Relaxed structures: Pnma Cr3C2(001) on Cmc21 Si2N2O(110)

5 cells of Cr3C2(001) on 3 of Si2N2O(110), with [100] along [1-10]; the film is strained by +4.3% and −4.0% in the plane and +0.0% along its normal. The learned potential PET-MAD placed the film on the substrate, for up to three pairs of terminations. DFT then relaxed up to 6 Å on each side of the interface, with the rest of the substrate held and the rest of the film rigid, and the same atoms of each slab alone.

The interface (40 C, 60 Cr, 48 N, 24 O and 48 Si atoms), relaxed in r2SCAN+rVV10:
220
Lattice="0 5.2174 0 -14.5465 0 0 0 0 43.2" pbc="T T F"
N -13.819 2.259 7.299
N -8.97 2.259 7.299
N -4.121 2.259 7.299
Si -12.316 2.621 7.715
Si -7.467 2.621 7.715
Si -2.618 2.621 7.715
O -11.732 4.103 7.825
O -6.883 4.103 7.825
O -2.034 4.103 7.825
N -11.366 1.462 8.457
N -6.517 1.462 8.457
N -1.668 1.462 8.457
Si -14.519 1.683 8.699
Si -9.67 1.683 8.699
Si -4.821 1.683 8.699
Si -12.12 0.007 8.978
Si -7.272 0.007 8.978
Si -2.423 0.007 8.978
N -13.802 0.19 9.266
N -8.953 0.19 9.266
N -4.104 0.19 9.266
O -14.326 2.77 9.933
O -9.477 2.77 9.933
O -4.628 2.77 9.933
Si -9.701 4.314 10.384
Si -4.852 4.314 10.384
Si -0.003 4.314 10.384
N -11.379 4.71 10.442
N -6.53 4.71 10.442
N -1.681 4.71 10.442
N -13.799 4.506 11.922
N -8.95 4.506 11.922
N -4.102 4.506 11.922
Si -12.126 4.879 11.986
Si -7.277 4.879 11.986
Si -2.429 4.879 11.986
O -11.867 1.174 12.516
O -7.019 1.174 12.516
O -2.17 1.174 12.516
N -11.373 3.775 13.077
N -6.524 3.775 13.077
N -1.675 3.775 13.077
Si -9.699 4.005 13.393
Si -4.85 4.005 13.393
Si -0.001 4.005 13.393
Si -12.123 2.328 13.631
Si -7.274 2.328 13.631
Si -2.425 2.328 13.631
N -13.797 2.558 13.947
N -8.948 2.558 13.947
N -4.1 2.558 13.947
O -14.292 5.16 14.507
O -9.443 5.16 14.507
O -4.594 5.16 14.507
Si -9.699 1.455 15.043
Si -4.85 1.455 15.043
Si -0.001 1.455 15.043
N -11.373 1.84 15.108
N -6.524 1.84 15.108
N -1.675 1.84 15.108
N -13.797 1.605 16.584
N -8.948 1.605 16.584
N -4.1 1.605 16.584
Si -12.123 1.991 16.649
Si -7.274 1.991 16.649
Si -2.425 1.991 16.649
O -11.867 3.503 17.185
O -7.019 3.503 17.185
O -2.17 3.503 17.185
N -11.373 0.887 17.745
N -6.524 0.887 17.745
N -1.675 0.887 17.745
Si -9.699 1.118 18.061
Si -4.85 1.118 18.061
Si -0.001 1.118 18.061
Si -12.123 4.658 18.299
Si -7.274 4.658 18.299
Si -2.425 4.658 18.299
N -13.797 4.888 18.615
N -8.948 4.888 18.615
N -4.1 4.888 18.615
O -14.292 2.272 19.176
O -9.443 2.272 19.176
O -4.594 2.272 19.176
Si -9.709 3.784 19.693
Si -4.85 3.786 19.711
Si -0.002 3.784 19.709
N -11.385 4.154 19.783
N -6.526 4.154 19.762
N -1.679 4.163 19.79
N -8.965 3.955 21.221
N -13.798 3.938 21.254
N -4.11 3.977 21.263
Si -12.116 4.299 21.343
Si -7.289 4.329 21.292
Si -2.423 4.323 21.343
O -6.997 0.626 21.78
O -11.82 0.585 21.883
O -2.172 0.623 21.861
N -6.554 3.221 22.388
N -11.379 3.199 22.475
N -1.67 3.218 22.47
Si -14.525 3.397 22.714
Si -9.685 3.416 22.681
Si -4.891 3.474 22.716
Si -7.298 1.752 22.917
Si -12.09 1.707 23.037
Si -2.43 1.75 23.018
N -8.99 1.935 23.13
N -13.792 1.933 23.218
N -4.111 2.033 23.224
O -9.271 4.559 23.79
O -14.157 4.515 23.867
O -4.72 4.612 23.902
Si -0.008 0.847 24.315
Si -9.659 0.868 24.313
Si -4.894 1.014 24.377
N -6.584 1.303 24.387
N -1.702 1.118 24.454
N -11.371 1.155 24.531
Cr -5.257 4.611 26.149
Cr -2.333 4.884 26.082
Cr -14.017 4.781 26.238
Cr -11.228 4.839 26.151
Cr -8.327 4.793 26.161
Cr -12.586 1.584 26.28
Cr -6.727 1.649 26.291
Cr -3.904 1.628 26.449
Cr -1.023 1.669 26.367
Cr -9.669 1.654 26.476
C -12.587 3.526 26.568
C -9.747 3.632 26.692
C -6.811 3.58 26.678
C -3.783 3.616 26.676
C -0.969 3.615 26.651
C -11.162 1.038 27.616
C -8.179 1.008 27.58
C -5.344 0.978 27.583
C -2.412 1.024 27.626
C -14.08 1.055 27.585
Cr -14.025 2.968 27.91
Cr -11.182 2.991 27.921
Cr -8.262 2.955 27.9
Cr -5.294 2.96 27.949
Cr -2.401 3.001 27.92
Cr -12.614 4.979 28.232
Cr -6.785 4.951 28.248
Cr -9.695 4.972 28.279
Cr -3.866 4.959 28.284
Cr -0.955 4.985 28.259
C -12.609 2.878 29.421
C -9.7 2.869 29.431
C -6.785 2.873 29.428
C -3.866 2.869 29.445
C -0.954 2.882 29.426
Cr -14.055 1.333 29.686
Cr -11.154 1.331 29.683
Cr -8.226 1.329 29.676
Cr -5.341 1.33 29.68
Cr -2.412 1.34 29.687
Cr -14.056 3.962 30.246
Cr -8.244 3.958 30.244
Cr -11.147 3.959 30.253
Cr -5.332 3.963 30.252
Cr -2.408 3.966 30.253
C -12.603 0.275 30.531
C -9.694 0.276 30.526
C -6.786 0.265 30.537
C -3.872 0.279 30.526
C -0.961 0.278 30.535
Cr -12.601 2.328 31.64
Cr -9.692 2.328 31.64
Cr -6.783 2.328 31.64
Cr -3.873 2.328 31.64
Cr -0.964 2.328 31.64
Cr -14.056 0.372 32.04
Cr -11.147 0.372 32.04
Cr -8.238 0.372 32.04
Cr -5.328 0.372 32.04
Cr -2.419 0.372 32.04
C -14.055 3.607 32.261
C -11.145 3.607 32.261
C -8.236 3.607 32.261
C -5.327 3.607 32.261
C -2.417 3.607 32.261
C -12.599 0.893 33.382
C -9.69 0.893 33.382
C -6.781 0.893 33.382
C -3.872 0.893 33.382
C -0.962 0.893 33.382
Cr -12.601 4.146 33.593
Cr -9.692 4.146 33.593
Cr -6.783 4.146 33.593
Cr -3.873 4.146 33.593
Cr -0.964 4.146 33.593
Cr -14.055 2.215 33.897
Cr -11.145 2.215 33.897
Cr -8.236 2.215 33.897
Cr -5.327 2.215 33.897
Cr -2.417 2.215 33.897
C -14.056 4.34 35.123
C -11.147 4.34 35.123
C -8.238 4.34 35.123
C -5.328 4.34 35.123
C -2.419 4.34 35.123
Cr -12.601 0.612 35.386
Cr -9.692 0.612 35.386
Cr -6.782 0.612 35.386
Cr -3.873 0.612 35.386
Cr -0.964 0.612 35.386
Cr -12.602 3.125 35.809
Cr -9.693 3.125 35.809
Cr -6.784 3.125 35.809
Cr -3.874 3.125 35.809
Cr -0.965 3.125 35.809
C -14.057 1.794 35.947
C -11.148 1.794 35.947
C -8.239 1.794 35.947
C -5.33 1.794 35.947
C -2.42 1.794 35.947

The strained slab of Pnma Cr3C2(001) alone (40 C and 60 Cr atoms), relaxed in r2SCAN+rVV10:
100
Lattice="0 5.2174 0 -14.5465 0 0 0 0 23.04" pbc="T T F"
Cr -14.062 4.843 6.641
Cr -11.152 4.843 6.641
Cr -8.243 4.843 6.641
Cr -5.334 4.843 6.641
Cr -2.424 4.843 6.641
Cr -12.607 1.596 6.872
Cr -9.697 1.596 6.872
Cr -6.788 1.596 6.872
Cr -3.879 1.596 6.872
Cr -0.969 1.596 6.872
C -12.606 3.595 7.086
C -9.697 3.595 7.086
C -6.788 3.595 7.086
C -3.878 3.595 7.086
C -0.969 3.595 7.086
C -14.061 1.036 8.095
C -11.152 1.036 8.095
C -8.242 1.036 8.095
C -5.333 1.036 8.095
C -2.424 1.036 8.095
Cr -14.061 2.99 8.369
Cr -11.152 2.99 8.369
Cr -8.242 2.99 8.369
Cr -5.333 2.99 8.369
Cr -2.424 2.99 8.369
Cr -12.606 4.963 8.745
Cr -9.697 4.963 8.745
Cr -6.788 4.963 8.745
Cr -3.878 4.963 8.745
Cr -0.969 4.963 8.745
C -12.606 2.894 9.879
C -9.697 2.894 9.879
C -6.787 2.894 9.879
C -3.878 2.894 9.879
C -0.969 2.894 9.879
Cr -14.061 1.35 10.152
Cr -11.151 1.35 10.152
Cr -8.242 1.35 10.152
Cr -5.333 1.35 10.152
Cr -2.424 1.35 10.152
Cr -14.061 3.97 10.716
Cr -11.151 3.97 10.716
Cr -8.242 3.97 10.716
Cr -5.333 3.97 10.716
Cr -2.423 3.97 10.716
C -12.606 0.287 10.997
C -9.697 0.287 10.997
C -6.787 0.287 10.997
C -3.878 0.287 10.997
C -0.969 0.287 10.997
Cr -12.607 2.342 12.108
Cr -9.697 2.342 12.108
Cr -6.788 2.342 12.108
Cr -3.879 2.342 12.108
Cr -0.969 2.342 12.108
Cr -14.061 0.386 12.508
Cr -11.152 0.386 12.508
Cr -8.243 0.386 12.508
Cr -5.333 0.386 12.508
Cr -2.424 0.386 12.508
C -14.06 3.62 12.729
C -11.151 3.62 12.729
C -8.241 3.62 12.729
C -5.332 3.62 12.729
C -2.423 3.62 12.729
C -12.605 0.907 13.85
C -9.695 0.907 13.85
C -6.786 0.907 13.85
C -3.877 0.907 13.85
C -0.967 0.907 13.85
Cr -12.607 4.16 14.061
Cr -9.697 4.16 14.061
Cr -6.788 4.16 14.061
Cr -3.879 4.16 14.061
Cr -0.969 4.16 14.061
Cr -14.06 2.229 14.365
Cr -11.15 2.229 14.365
Cr -8.241 2.229 14.365
Cr -5.332 2.229 14.365
Cr -2.422 2.229 14.365
C -14.062 4.354 15.591
C -11.152 4.354 15.591
C -8.243 4.354 15.591
C -5.333 4.354 15.591
C -2.424 4.354 15.591
Cr -12.606 0.626 15.854
Cr -9.697 0.626 15.854
Cr -6.787 0.626 15.854
Cr -3.878 0.626 15.854
Cr -0.969 0.626 15.854
Cr -12.607 3.139 16.277
Cr -9.698 3.139 16.277
Cr -6.789 3.139 16.277
Cr -3.88 3.139 16.277
Cr -0.97 3.139 16.277
C -14.063 1.808 16.415
C -11.153 1.808 16.415
C -8.244 1.808 16.415
C -5.335 1.808 16.415
C -2.425 1.808 16.415

The interface (40 C, 60 Cr, 48 N, 24 O and 48 Si atoms), relaxed in r2SCAN+rVV10:
220
Lattice="0 5.2174 0 -14.5465 0 0 0 0 43.2" pbc="T T F"
N -13.819 2.259 7.341
N -8.97 2.259 7.341
N -4.121 2.259 7.341
Si -12.316 2.621 7.757
Si -7.467 2.621 7.757
Si -2.618 2.621 7.757
O -11.732 4.103 7.867
O -6.883 4.103 7.867
O -2.034 4.103 7.867
N -11.366 1.462 8.499
N -6.517 1.462 8.499
N -1.668 1.462 8.499
Si -14.519 1.683 8.741
Si -9.67 1.683 8.741
Si -4.821 1.683 8.741
Si -12.12 0.007 9.02
Si -7.272 0.007 9.02
Si -2.423 0.007 9.02
N -13.802 0.19 9.308
N -8.953 0.19 9.308
N -4.104 0.19 9.308
O -14.326 2.77 9.975
O -9.477 2.77 9.975
O -4.628 2.77 9.975
Si -9.701 4.314 10.426
Si -4.852 4.314 10.426
Si -0.003 4.314 10.426
N -11.379 4.71 10.484
N -6.53 4.71 10.484
N -1.681 4.71 10.484
N -13.799 4.506 11.964
N -8.95 4.506 11.964
N -4.102 4.506 11.964
Si -12.126 4.879 12.028
Si -7.277 4.879 12.028
Si -2.429 4.879 12.028
O -11.867 1.174 12.558
O -7.019 1.174 12.558
O -2.17 1.174 12.558
N -11.373 3.775 13.119
N -6.524 3.775 13.119
N -1.675 3.775 13.119
Si -9.699 4.005 13.435
Si -4.85 4.005 13.435
Si -0.001 4.005 13.435
Si -12.123 2.328 13.673
Si -7.274 2.328 13.673
Si -2.425 2.328 13.673
N -13.797 2.558 13.989
N -8.948 2.558 13.989
N -4.1 2.558 13.989
O -14.292 5.16 14.549
O -9.443 5.16 14.549
O -4.594 5.16 14.549
Si -9.699 1.455 15.084
Si -4.85 1.455 15.084
Si -0.001 1.455 15.084
N -11.373 1.84 15.149
N -6.524 1.84 15.149
N -1.675 1.84 15.149
N -13.797 1.605 16.626
N -8.948 1.605 16.626
N -4.1 1.605 16.626
Si -12.123 1.991 16.691
Si -7.274 1.991 16.691
Si -2.425 1.991 16.691
O -11.867 3.503 17.227
O -7.019 3.503 17.227
O -2.17 3.503 17.227
N -11.373 0.887 17.787
N -6.524 0.887 17.787
N -1.675 0.887 17.787
Si -9.699 1.118 18.103
Si -4.85 1.118 18.103
Si -0.001 1.118 18.103
Si -12.123 4.658 18.341
Si -7.274 4.658 18.341
Si -2.425 4.658 18.341
N -13.797 4.888 18.657
N -8.948 4.888 18.657
N -4.1 4.888 18.657
O -14.292 2.272 19.218
O -9.443 2.272 19.218
O -4.594 2.272 19.218
Si -4.868 3.792 19.72
Si -14.527 3.775 19.754
Si -9.694 3.78 19.773
N -1.646 4.177 19.791
N -11.361 4.232 19.877
N -6.532 4.239 19.864
N -4.064 3.937 21.194
N -13.753 3.824 21.288
N -8.924 3.817 21.309
Si -2.414 4.348 21.306
Si -7.29 4.333 21.442
Si -12.121 4.319 21.451
O -2.121 0.635 21.832
O -12.081 0.591 22.145
O -7.163 0.579 22.191
N -1.664 3.241 22.386
N -11.355 3.173 22.548
N -6.499 3.184 22.461
Si -4.828 3.438 22.629
Si -9.684 3.506 22.835
Si -0.033 3.53 22.765
Si -2.431 1.817 22.896
N -4.078 2.022 23.132
Si -12.187 1.8 23.254
Si -7.157 1.813 23.282
O -14.471 4.923 23.546
O -9.551 4.956 23.514
O -4.539 4.682 23.576
N -13.858 2.24 23.69
N -8.793 2.298 23.805
Si -4.541 0.878 24.329
Si -0.268 0.946 24.52
N -1.947 1.458 24.514
Si -9.668 0.935 24.595
N -11.344 1.427 24.73
N -6.125 1.466 24.683
Cr -2.645 2.942 26.033
C -7.252 4.268 26.043
Cr -2.927 0.433 26.127
Cr -8.661 2.912 26.138
Cr -5.847 2.89 26.125
C -4.274 4.228 26.138
C -12.978 4.274 26.104
C -10.115 4.26 26.137
C -1.322 4.362 26.105
Cr -14.357 2.914 26.181
Cr -11.515 2.866 26.191
Cr -11.585 0.264 26.529
Cr -5.867 0.279 26.485
Cr -8.687 0.24 26.643
Cr -14.41 0.242 26.684
C -4.249 1.813 26.903
C -13.015 1.761 27.033
C -7.248 1.76 27.029
C -1.321 1.853 27.042
C -10.072 1.772 27.054
Cr -12.989 3.828 28.14
Cr -10.116 3.849 28.135
Cr -7.183 3.827 28.102
Cr -4.277 3.841 28.059
Cr -1.356 3.818 28.081
Cr -2.837 1.823 28.363
Cr -5.717 1.887 28.422
Cr -14.46 1.898 28.502
Cr -11.542 1.887 28.469
Cr -8.653 1.906 28.485
C -5.734 5.114 28.644
C -14.467 5.103 28.707
C -11.559 5.125 28.685
C -8.649 5.121 28.689
C -2.834 5.061 28.72
C -7.173 2.448 29.781
C -4.276 2.43 29.75
C -1.391 2.433 29.778
C -12.995 2.451 29.8
C -10.101 2.457 29.801
Cr -4.279 0.448 29.966
Cr -1.394 0.445 29.979
Cr -13.009 0.451 29.997
Cr -10.103 0.457 29.997
Cr -7.174 0.454 29.977
Cr -2.839 3.699 30.345
Cr -14.473 3.729 30.412
Cr -11.545 3.738 30.403
Cr -8.636 3.738 30.405
Cr -5.72 3.728 30.376
C -14.463 0.569 31.519
C -11.554 0.569 31.519
C -8.645 0.569 31.519
C -5.735 0.569 31.519
C -2.826 0.569 31.519
Cr -13.009 2.101 31.782
Cr -10.1 2.101 31.782
Cr -7.191 2.101 31.782
Cr -4.282 2.101 31.782
Cr -1.372 2.101 31.782
Cr -13.008 4.698 32.346
Cr -10.099 4.698 32.346
Cr -7.189 4.698 32.346
Cr -4.28 4.698 32.346
Cr -1.371 4.698 32.346
C -14.463 3.176 32.615
C -11.554 3.176 32.615
C -8.645 3.176 32.615
C -5.735 3.176 32.615
C -2.826 3.176 32.615
Cr -14.464 1.11 33.756
Cr -11.555 1.11 33.756
Cr -8.645 1.11 33.756
Cr -5.736 1.11 33.756
Cr -2.827 1.11 33.756
Cr -13.009 3.075 34.164
Cr -10.1 3.075 34.164
Cr -7.19 3.075 34.164
Cr -4.281 3.075 34.164
Cr -1.372 3.075 34.164
C -13.012 5.025 34.402
C -10.103 5.025 34.402
C -7.193 5.025 34.402
C -4.284 5.025 34.402
C -1.375 5.025 34.402
C -14.462 2.465 35.404
C -11.553 2.465 35.404
C -8.643 2.465 35.404
C -5.734 2.465 35.404
C -2.825 2.465 35.404
Cr -14.469 4.479 35.652
Cr -11.559 4.479 35.652
Cr -8.65 4.479 35.652
Cr -5.741 4.479 35.652
Cr -2.831 4.479 35.652
Cr -13.006 1.223 35.868
Cr -10.097 1.223 35.868
Cr -7.187 1.223 35.868
Cr -4.278 1.223 35.868
Cr -1.369 1.223 35.868

The strained slab of Pnma Cr3C2(001) alone (40 C and 60 Cr atoms), relaxed in r2SCAN+rVV10:
100
Lattice="0 5.2174 0 -14.5465 0 0 0 0 23.04" pbc="T T F"
C -13.034 4.205 6.672
C -10.125 4.205 6.672
C -7.216 4.205 6.672
C -4.306 4.205 6.672
C -1.397 4.205 6.672
Cr -14.489 2.886 6.803
Cr -11.58 2.886 6.803
Cr -8.67 2.886 6.803
Cr -5.761 2.886 6.803
Cr -2.852 2.886 6.803
Cr -14.489 0.181 7.19
Cr -11.579 0.181 7.19
Cr -8.67 0.181 7.19
Cr -5.761 0.181 7.19
Cr -2.852 0.181 7.19
C -13.034 1.644 7.446
C -10.125 1.644 7.446
C -7.216 1.644 7.446
C -4.306 1.644 7.446
C -1.397 1.644 7.446
Cr -13.034 3.835 8.71
Cr -10.125 3.835 8.71
Cr -7.216 3.835 8.71
Cr -4.306 3.835 8.71
Cr -1.397 3.835 8.71
Cr -14.489 1.893 8.995
Cr -11.579 1.894 8.995
Cr -8.67 1.894 8.995
Cr -5.761 1.893 8.995
Cr -2.852 1.893 8.995
C -14.489 5.13 9.218
C -11.58 5.13 9.218
C -8.67 5.13 9.218
C -5.761 5.13 9.218
C -2.852 5.13 9.218
C -13.034 2.438 10.319
C -10.125 2.438 10.319
C -7.216 2.438 10.319
C -4.306 2.438 10.319
C -1.397 2.438 10.319
Cr -13.034 0.447 10.529
Cr -10.125 0.447 10.529
Cr -7.215 0.447 10.529
Cr -4.306 0.447 10.529
Cr -1.397 0.447 10.529
Cr -14.489 3.723 10.964
Cr -11.58 3.723 10.964
Cr -8.67 3.723 10.964
Cr -5.761 3.723 10.964
Cr -2.852 3.723 10.964
C -14.489 0.552 12.064
C -11.579 0.552 12.064
C -8.67 0.552 12.064
C -5.761 0.552 12.064
C -2.851 0.552 12.064
Cr -13.035 2.083 12.327
Cr -10.126 2.083 12.327
Cr -7.216 2.083 12.327
Cr -4.307 2.083 12.327
Cr -1.398 2.083 12.327
Cr -13.034 4.68 12.891
Cr -10.124 4.68 12.891
Cr -7.215 4.68 12.891
Cr -4.306 4.68 12.891
Cr -1.396 4.68 12.891
C -14.489 3.158 13.16
C -11.579 3.158 13.16
C -8.67 3.158 13.16
C -5.761 3.158 13.16
C -2.851 3.158 13.16
Cr -14.489 1.092 14.301
Cr -11.58 1.092 14.301
Cr -8.671 1.092 14.301
Cr -5.761 1.092 14.301
Cr -2.852 1.092 14.301
Cr -13.034 3.057 14.709
Cr -10.125 3.057 14.709
Cr -7.216 3.057 14.709
Cr -4.307 3.057 14.709
Cr -1.397 3.057 14.709
C -13.037 5.007 14.947
C -10.128 5.007 14.947
C -7.219 5.007 14.947
C -4.31 5.007 14.947
C -1.4 5.007 14.947
C -14.488 2.448 15.949
C -11.578 2.448 15.949
C -8.669 2.448 15.949
C -5.76 2.448 15.949
C -2.85 2.448 15.949
Cr -14.494 4.461 16.197
Cr -11.585 4.461 16.197
Cr -8.675 4.461 16.197
Cr -5.766 4.461 16.197
Cr -2.857 4.461 16.197
Cr -13.031 1.205 16.413
Cr -10.122 1.205 16.413
Cr -7.213 1.205 16.413
Cr -4.304 1.205 16.413
Cr -1.394 1.205 16.413
